Relaxed crystal structures

KLi2PSe4 (I-42m), relaxed in r2SCAN+rVV10:
{"group": "I-42m", "cell": {"a": 6.827, "c": 8.338}, "sites": [["K", "2a", 0, 0, 0], ["Li", "4d", 0, 0.5, 0.25], ["P", "2b", 0, 0, 0.5], ["Se", "8i", 0.1886, 0.1886, 0.3496]]}

RbLi2PS4 (I-42m), relaxed in r2SCAN+rVV10:
{"group": "I-42m", "cell": {"a": 6.561, "c": 8.207}, "sites": [["Rb", "2a", 0, 0, 0], ["Li", "4d", 0, 0.5, 0.25], ["P", "2b", 0, 0, 0.5], ["S", "8i", 0.1811, 0.1811, 0.3566]]}

RbLi2PTe4 (I-42m), relaxed in r2SCAN+rVV10:
{"group": "I-42m", "cell": {"a": 7.496, "c": 9.108}, "sites": [["Rb", "2a", 0, 0, 0], ["Li", "4d", 0, 0.5, 0.25], ["P", "2b", 0, 0, 0.5], ["Te", "8i", 0.191, 0.191, 0.346]]}

RbLi2AsSe4 (I-42m), relaxed in r2SCAN+rVV10:
{"group": "I-42m", "cell": {"a": 6.993, "c": 8.622}, "sites": [["Rb", "2a", 0, 0, 0], ["Li", "4d", 0, 0.5, 0.25], ["As", "2b", 0, 0, 0.5], ["Se", "8i", 0.1923, 0.1923, 0.3449]]}

CsLi2PSe4 (I-42m), relaxed in r2SCAN+rVV10:
{"group": "I-42m", "cell": {"a": 7.034, "c": 8.784}, "sites": [["Cs", "2a", 0, 0, 0], ["Li", "4d", 0, 0.5, 0.25], ["P", "2b", 0, 0, 0.5], ["Se", "8i", 0.1819, 0.1819, 0.3552]]}

KLi2PTe4 (I-42m), relaxed in r2SCAN+rVV10:
{"group": "I-42m", "cell": {"a": 7.421, "c": 8.957}, "sites": [["K", "2a", 0, 0, 0], ["Li", "4d", 0, 0.5, 0.25], ["P", "2b", 0, 0, 0.5], ["Te", "8i", 0.1936, 0.1936, 0.3445]]}

KLi2PS4 (I-42m), relaxed in r2SCAN+rVV10:
{"group": "I-42m", "cell": {"a": 6.47, "c": 8.018}, "sites": [["K", "2a", 0, 0, 0], ["Li", "4d", 0, 0.5, 0.25], ["P", "2b", 0, 0, 0.5], ["S", "8i", 0.1843, 0.1843, 0.3545]]}

KLi2AsSe4 (I-42m), relaxed in r2SCAN+rVV10:
{"group": "I-42m", "cell": {"a": 6.912, "c": 8.443}, "sites": [["K", "2a", 0, 0, 0], ["Li", "4d", 0, 0.5, 0.25], ["As", "2b", 0, 0, 0.5], ["Se", "8i", 0.1954, 0.1954, 0.3431]]}

RbLi2PSe4 (I-42m), relaxed in r2SCAN+rVV10:
{"group": "I-42m", "cell": {"a": 6.909, "c": 8.517}, "sites": [["Rb", "2a", 0, 0, 0], ["Li", "4d", 0, 0.5, 0.25], ["P", "2b", 0, 0, 0.5], ["Se", "8i", 0.1858, 0.1858, 0.3517]]}
